Relaxed structures from a DFT study of gaseous Ru(CO)4(NMe3); name: tetracarbonyl(trimethylamine)ruthenium

They can include metastable forms and fragments. An ion may have rearranged or come apart. Learned potentials proposed many of the starting structures.

The neutral form of Ru(CO)4(NMe3) (7 C, 9 H, 1 N, 4 O and 1 Ru atoms, singlet), relaxed in ωB97X-D3(BJ):
22
pbc="F F F"
Ru 1.295 0.606 0.175
C 0.634 2.226 -0.663
O 0.261 3.195 -1.154
C 2.986 1.395 0.403
O 4.016 1.873 0.542
C 1.127 0.377 2.093
O 1.046 0.252 3.232
C 2.084 -0.801 -0.904
O 2.571 -1.624 -1.539
C -1.077 -0.396 -1.533
N -0.719 -0.337 -0.099
C -1.76 0.442 0.608
C -0.726 -1.715 0.439
H -0.329 -0.985 -2.077
H -1.096 0.617 -1.952
H -2.071 -0.861 -1.66
H -1.788 1.466 0.214
H -2.75 -0.028 0.47
H -1.527 0.487 1.678
H -1.722 -2.174 0.301
H 0.026 -2.32 -0.081
H -0.481 -1.697 1.508

The cation of Ru(CO)4(NMe3) (7 C, 9 H, 1 N, 4 O and 1 Ru atoms, charge +1, doublet), relaxed in ωB97X-D3(BJ):
22
pbc="F F F"
Ru 0.983 -0.915 -0.338
C 1.344 -1.302 1.576
O 1.564 -1.572 2.651
C -0.388 -2.307 -0.596
O -1.148 -3.131 -0.753
C 2.465 -2.076 -0.781
O 3.327 -2.761 -1.041
C 1.014 -0.284 -2.221
O 1.047 0.02 -3.309
C -1.268 0.299 1.393
N -0.435 0.667 0.219
C 0.374 1.865 0.562
C -1.363 1.02 -0.887
H -0.635 0.127 2.272
H -1.843 -0.61 1.173
H -1.97 1.116 1.627
H 1.034 1.638 1.409
H -0.285 2.706 0.837
H 0.985 2.159 -0.302
H -2.078 1.787 -0.548
H -0.803 1.425 -1.738
H -1.921 0.129 -1.204

The anion of Ru(CO)4(NMe3) (7 C, 9 H, 1 N, 4 O and 1 Ru atoms, charge -1, doublet), relaxed in ωB97X-D3(BJ):
22
pbc="F F F"
Ru -2.166 1.032 -1.042
C -0.899 2.325 -0.52
O -0.093 3.037 -0.079
C -1.123 0.154 -2.389
O -0.474 -0.384 -3.188
C -3.745 2.035 -0.61
O -4.693 2.643 -0.332
C -2.495 -0.457 0.066
O -2.591 -1.32 0.839
C 1.094 -1.991 0.177
N 1.804 -0.881 0.801
C 2.275 0.055 -0.211
C 0.948 -0.202 1.769
H 1.771 -2.522 -0.512
H 0.203 -1.663 -0.394
H 0.762 -2.701 0.951
H 1.449 0.497 -0.804
H 2.827 0.878 0.271
H 2.96 -0.461 -0.904
H 0.043 0.238 1.307
H 1.516 0.605 2.26
H 0.628 -0.918 2.543
